Relaxed structures from a DFT study of RuCl2(CO) adsorbed on Al-terminated RuAl(100)

They can include metastable forms and reference structures, such as a clean host or a free molecule. Learned potentials proposed many of the starting structures, and made any amorphous part.

A slab (Al48CCl2ORu37), relaxed in rev-vdW-DF2 with the first 48 atoms held:
89
Lattice="10.7907 0 0 -4.1503 9.9606 0 0 0 25" pbc="T T F"
Al 0 0 6
Al 4.15 0.83 6
Al 8.3 1.66 6
Al 1.66 2.49 6
Al 5.81 3.32 6
Al -0.83 4.15 6
Al 3.32 4.98 6
Al 7.471 5.81 6
Al 0.83 6.64 6
Al 4.98 7.471 6
Al -1.66 8.3 6
Al 2.49 9.131 6
Ru 2.075 0.415 7.496
Ru 6.225 1.245 7.496
Ru -0.415 2.075 7.496
Ru 3.735 2.905 7.496
Ru 7.886 3.735 7.496
Ru 1.245 4.565 7.496
Ru 5.395 5.395 7.496
Ru -1.245 6.225 7.496
Ru 2.905 7.056 7.496
Ru 7.055 7.886 7.496
Ru 0.415 8.716 7.496
Ru 4.565 9.546 7.496
Al 0 0 8.993
Al 4.15 0.83 8.993
Al 8.3 1.66 8.993
Al 1.66 2.49 8.993
Al 5.81 3.32 8.993
Al -0.83 4.15 8.993
Al 3.32 4.98 8.993
Al 7.471 5.81 8.993
Al 0.83 6.64 8.993
Al 4.98 7.471 8.993
Al -1.66 8.3 8.993
Al 2.49 9.131 8.993
Ru 2.075 0.415 10.489
Ru 6.225 1.245 10.489
Ru -0.415 2.075 10.489
Ru 3.735 2.905 10.489
Ru 7.886 3.735 10.489
Ru 1.245 4.565 10.489
Ru 5.395 5.395 10.489
Ru -1.245 6.225 10.489
Ru 2.905 7.056 10.489
Ru 7.055 7.886 10.489
Ru 0.415 8.716 10.489
Ru 4.565 9.546 10.489
Al 10.771 0 11.975
Al 4.174 0.83 11.964
Al 8.321 1.684 11.99
Al 1.651 2.512 11.982
Al 5.818 3.325 11.976
Al -0.838 4.155 12.013
Al 3.315 4.976 11.969
Al 7.487 5.8 11.989
Al 0.816 6.633 11.983
Al 4.989 7.467 11.963
Al -1.651 8.272 11.982
Al 2.466 9.126 11.961
Ru 2.069 0.42 13.418
Ru 6.257 1.253 13.506
Ru 3.724 2.899 13.532
Ru 1.238 4.542 13.534
Ru 5.393 5.396 13.52
Ru 2.902 7.056 13.508
Ru 7.076 7.898 13.532
Ru 4.539 9.552 13.474
Ru -0.4 2.073 13.551
Ru 7.909 3.719 13.583
Ru -1.245 6.237 13.594
Ru 0.384 8.714 13.561
Al 4.176 0.844 14.753
Al 5.816 3.314 14.789
Al 3.305 4.981 14.788
Al 7.464 5.809 14.808
Al 0.842 6.624 14.805
Al 4.984 7.494 14.766
Al 2.486 9.136 14.777
Al 6.559 9.915 14.841
Al -1.692 8.358 14.949
Al 8.31 1.618 14.964
Al 1.704 2.469 14.965
Al -0.805 4.158 14.968
Ru 0.179 1.544 16.634
C 1.355 0.219 16.787
O -2.01 9.22 16.768
Cl 8.364 1.317 17.21
Cl -0.446 3.984 17.213

A slab (Al48CCl2ORu37), relaxed in rev-vdW-DF2 with the first 48 atoms held:
89
Lattice="10.7907 0 0 -4.1503 9.9606 0 0 0 25" pbc="T T F"
Al 0 0 6
Al 4.15 0.83 6
Al 8.3 1.66 6
Al 1.66 2.49 6
Al 5.81 3.32 6
Al -0.83 4.15 6
Al 3.32 4.98 6
Al 7.471 5.81 6
Al 0.83 6.64 6
Al 4.98 7.471 6
Al -1.66 8.3 6
Al 2.49 9.131 6
Ru 2.075 0.415 7.496
Ru 6.225 1.245 7.496
Ru -0.415 2.075 7.496
Ru 3.735 2.905 7.496
Ru 7.886 3.735 7.496
Ru 1.245 4.565 7.496
Ru 5.395 5.395 7.496
Ru -1.245 6.225 7.496
Ru 2.905 7.056 7.496
Ru 7.055 7.886 7.496
Ru 0.415 8.716 7.496
Ru 4.565 9.546 7.496
Al 0 0 8.993
Al 4.15 0.83 8.993
Al 8.3 1.66 8.993
Al 1.66 2.49 8.993
Al 5.81 3.32 8.993
Al -0.83 4.15 8.993
Al 3.32 4.98 8.993
Al 7.471 5.81 8.993
Al 0.83 6.64 8.993
Al 4.98 7.471 8.993
Al -1.66 8.3 8.993
Al 2.49 9.131 8.993
Ru 2.075 0.415 10.489
Ru 6.225 1.245 10.489
Ru -0.415 2.075 10.489
Ru 3.735 2.905 10.489
Ru 7.886 3.735 10.489
Ru 1.245 4.565 10.489
Ru 5.395 5.395 10.489
Ru -1.245 6.225 10.489
Ru 2.905 7.056 10.489
Ru 7.055 7.886 10.489
Ru 0.415 8.716 10.489
Ru 4.565 9.546 10.489
Al 4.151 0.8 11.981
Al 8.281 1.652 11.959
Al 1.637 2.482 11.973
Al 5.828 3.329 11.959
Al -0.82 4.167 11.966
Al 3.321 5.002 11.975
Al 7.461 5.826 11.982
Al 0.835 6.646 11.98
Al 4.985 7.468 11.988
Al -1.666 8.31 11.999
Al 2.495 9.115 11.984
Al -4.135 9.947 11.993
Ru 3.727 2.889 13.411
Ru 6.207 1.242 13.533
Ru -0.44 2.062 13.475
Ru 7.897 3.745 13.505
Ru 1.273 4.561 13.534
Ru -1.248 6.245 13.536
Ru 0.41 8.728 13.535
Ru 4.577 9.547 13.528
Ru 2.085 0.424 13.553
Ru 5.37 5.38 13.558
Ru 2.917 7.021 13.578
Ru 7.069 7.914 13.575
Al 8.299 1.663 14.778
Al 1.566 2.501 14.841
Al 5.819 3.31 14.754
Al -0.813 4.148 14.767
Al 7.462 5.822 14.791
Al 0.824 6.642 14.798
Al 4.999 7.478 14.813
Al 2.494 9.12 14.791
Al 3.322 4.893 14.947
Al -0.014 0.042 14.965
Al 4.181 0.859 14.964
Al -1.634 8.311 14.963
Ru 2.41 1.118 16.628
C 2.996 2.791 16.789
O 3.358 3.977 16.767
Cl -0.068 0.322 17.215
Cl -1.375 8.58 17.213
